Relaxed structures: SnSb2Te4 on PtSeTe

In the stack, the two sheets are strained by up to about 3% to share a cell.

The stack (Pt4Sb6Se4Sn3Te16), relaxed in r2SCAN+rVV10:
33
Lattice="7.5753 0 0 -3.7877 6.5604 0 0 0 31.4317" pbc="T T F"
Se -0.001 2.188 6.977
Se 3.783 2.185 6.972
Se -1.893 5.466 6.977
Se 1.897 5.469 6.977
Pt 0.002 0.001 8.308
Pt 3.788 0.002 8.305
Pt 1.895 3.28 8.305
Pt 5.675 3.277 8.304
Te -0.008 4.369 9.725
Te 1.897 1.095 9.757
Te 5.686 1.089 9.759
Te 3.786 4.379 9.759
Te 0.301 0.167 13.381
Te 4.096 2.353 13.378
Te 0.322 4.551 13.421
Sb 5.363 0.172 15.037
Sb 1.576 2.354 15.04
Sb -2.222 4.545 15.04
Te 2.831 0.168 17.007
Te -0.95 2.359 17.009
Te 2.837 4.544 17.005
Sn 0.314 0.172 18.901
Sn 4.099 2.356 18.903
Sn 0.309 4.543 18.901
Te 5.36 0.17 20.795
Te 1.573 2.357 20.794
Te -2.215 4.544 20.794
Sb 2.836 0.17 22.773
Sb -0.953 2.357 22.774
Sb 2.835 4.544 22.775
Te 0.309 0.17 24.409
Te 4.098 2.357 24.409
Te 0.31 4.543 24.409
